Relaxed structures from a DFT study of an adatom of Cl on free-standing monolayer arsenene (buckled honeycomb)

They can include metastable forms and reference structures, such as a clean host or a free molecule. Learned potentials proposed many of the starting structures, and made any amorphous part.

A slab (As72Cl, charge +1), relaxed in rev-vdW-DF2:
73
Lattice="21.5585 0 0 -10.7793 18.6702 0 0 0 17" pbc="T T F"
As -1.796 3.353 6.971
As -10.57 18.55 6.968
As 6.978 18.55 6.971
As 1.828 3.13 7.091
As 16.139 3.129 7.096
As 8.983 15.523 7.091
As 5.409 3.106 7.19
As 8.984 3.1 7.229
As 12.558 3.106 7.194
As 3.598 6.242 7.191
As 7.187 6.223 7.201
As 10.78 6.223 7.202
As 14.368 6.242 7.195
As -3.598 6.286 7.178
As 0.006 6.286 7.176
As 5.38 9.341 7.228
As 8.983 9.334 7.201
As 12.587 9.34 7.23
As 7.173 12.433 7.191
As 10.794 12.433 7.19
As -8.931 15.521 7.171
As 5.338 15.522 7.175
As -7.128 18.643 7.171
As 3.537 18.644 7.177
As -5.381 9.358 7.279
As -1.796 9.368 7.299
As 1.789 9.359 7.277
As -7.16 12.441 7.276
As 3.569 12.442 7.277
As -3.583 12.451 7.347
As -0.009 12.452 7.348
As -5.359 15.541 7.295
As -1.796 15.547 7.347
As 1.768 15.541 7.298
As -3.575 18.651 7.275
As -0.015 18.651 7.278
As 19.763 1.037 7.821
As 1.809 1.048 8.485
As 16.159 1.048 8.49
As 0.016 4.152 8.488
As 17.951 4.153 8.491
As 7.191 16.58 8.487
As 10.776 16.58 8.485
As 5.385 1.05 8.614
As 12.582 1.05 8.619
As 3.587 4.144 8.553
As 14.38 4.145 8.557
As 7.183 4.155 8.607
As 10.782 4.155 8.609
As -1.796 7.247 8.622
As 1.807 7.249 8.617
As 16.16 7.249 8.62
As 5.395 7.254 8.607
As 8.983 7.26 8.597
As 12.572 7.255 8.609
As 7.194 10.371 8.607
As 10.772 10.372 8.607
As 5.405 13.481 8.616
As 8.984 13.492 8.552
As 12.562 13.482 8.614
As -7.197 16.602 8.617
As 3.606 16.602 8.621
As 8.983 1.052 8.665
As -3.599 10.362 8.72
As 0.007 10.361 8.719
As 3.607 10.364 8.666
As 14.359 10.365 8.666
As -5.402 13.484 8.717
As 1.81 13.484 8.719
As -3.599 16.606 8.716
As 0.007 16.606 8.719
As -1.796 13.484 8.76
Cl 19.765 1.036 10.032

A slab (As72Cl, net moment 1 μB), relaxed in rev-vdW-DF2:
73
Lattice="21.5585 0 0 -10.7793 18.6702 0 0 0 17" pbc="T T F"
As 7.181 0.01 6.719
As 10.775 0.007 6.703
As 8.983 3.119 6.739
As -1.805 9.322 6.727
As 1.803 9.325 6.716
As 5.396 9.331 6.737
As -3.605 12.44 6.708
As -0.004 12.441 6.68
As 3.597 12.44 6.7
As -5.405 15.558 6.729
As -1.803 15.559 6.681
As 1.8 15.561 6.692
As 3.597 0.009 6.775
As 14.368 0.005 6.76
As 5.381 3.12 6.783
As 12.582 3.117 6.759
As 16.186 3.108 6.833
As 0.01 6.222 6.773
As 3.596 6.212 6.782
As 7.189 6.225 6.758
As 10.784 6.227 6.757
As 14.379 6.22 6.785
As 17.963 6.205 6.815
As 8.989 9.337 6.756
As 12.576 9.335 6.766
As 16.165 9.327 6.756
As 14.363 12.447 6.756
As 7.194 12.45 6.756
As 10.78 12.455 6.784
As 5.392 15.553 6.758
As 8.988 15.576 6.833
As 12.56 15.566 6.815
As 7.07 18.604 6.827
As 1.789 3.108 6.896
As -1.767 3.181 6.899
As -10.705 18.661 6.901
As 8.986 1.03 8.11
As 12.545 1.029 8.132
As 10.776 4.148 8.143
As 8.986 7.263 8.149
As -3.587 10.381 8.123
As 0.002 10.38 8.093
As 3.588 10.379 8.108
As 7.183 10.371 8.141
As -5.379 13.484 8.124
As -1.794 13.485 8.076
As 1.789 13.48 8.077
As 5.367 13.461 8.13
As -3.585 16.593 8.095
As -0.007 16.591 8.078
As 3.573 16.584 8.127
As 5.412 1.03 8.153
As 16.117 1.026 8.219
As 19.797 1.058 8.195
As 14.359 4.148 8.183
As 3.622 4.166 8.219
As 7.199 4.151 8.153
As -1.782 7.277 8.162
As 1.801 7.283 8.151
As 5.397 7.271 8.151
As 12.572 7.262 8.163
As 16.165 7.274 8.181
As 10.779 10.369 8.162
As 14.376 10.375 8.152
As 8.975 13.473 8.182
As 12.585 13.474 8.181
As -7.165 16.6 8.163
As 7.15 16.556 8.218
As 1.872 1.022 8.283
As 0.023 4.222 8.282
As 17.947 4.167 8.264
As 10.786 16.571 8.265
Cl -0.809 1.608 10.32

A slab (As72Cl, charge -1), relaxed in rev-vdW-DF2:
73
Lattice="21.5585 0 0 -10.7793 18.6702 0 0 0 17" pbc="T T F"
As -0.001 12.426 6.547
As -1.815 15.568 6.546
As 1.813 15.568 6.547
As 10.779 0.026 6.603
As -3.617 12.432 6.602
As 3.615 12.432 6.603
As 7.149 0.033 6.665
As 14.408 0.034 6.667
As 8.968 3.129 6.717
As 12.589 3.129 6.718
As -1.808 9.285 6.668
As 1.807 9.286 6.668
As 5.397 9.313 6.717
As 16.16 9.313 6.718
As 7.208 12.449 6.715
As 14.349 12.449 6.715
As -5.438 15.573 6.663
As 5.436 15.573 6.665
As 3.532 0.034 6.813
As 18.025 0.035 6.814
As 5.34 3.126 6.846
As 16.217 3.126 6.848
As -0.001 6.154 6.816
As 3.58 6.174 6.848
As 7.176 6.217 6.786
As 10.779 6.23 6.76
As 14.381 6.217 6.787
As 17.976 6.173 6.849
As 8.988 9.33 6.758
As 12.569 9.33 6.758
As 10.778 12.457 6.783
As 9.019 15.593 6.844
As 12.538 15.593 6.843
As -0.001 0.059 7.135
As -1.746 3.082 7.137
As 1.745 3.082 7.136
As -1.788 13.489 7.933
As 1.786 13.489 7.933
As -0.001 16.583 7.933
As 8.992 1.012 8.041
As 12.564 1.013 8.042
As -3.579 10.393 8.042
As -0.001 10.388 7.994
As 3.577 10.393 8.043
As -5.365 13.487 8.039
As 5.363 13.486 8.041
As -3.581 16.587 7.991
As 3.579 16.587 7.993
As 10.778 4.132 8.116
As 7.172 10.38 8.114
As 14.385 10.38 8.114
As 5.396 1.003 8.155
As 16.162 1.003 8.157
As 7.202 4.137 8.169
As 14.354 4.137 8.171
As -1.772 7.283 8.158
As 1.77 7.283 8.158
As 5.388 7.28 8.17
As 8.984 7.261 8.157
As 12.573 7.261 8.158
As 16.169 7.281 8.171
As 10.778 10.37 8.156
As 8.964 13.474 8.166
As 12.593 13.474 8.166
As -7.154 16.605 8.153
As 7.153 16.606 8.155
As 3.634 4.172 8.346
As 17.924 4.172 8.348
As 10.779 16.547 8.344
As 1.856 1.001 8.525
As 19.702 1.002 8.526
As 0 4.217 8.527
Cl 0 2.072 10.454
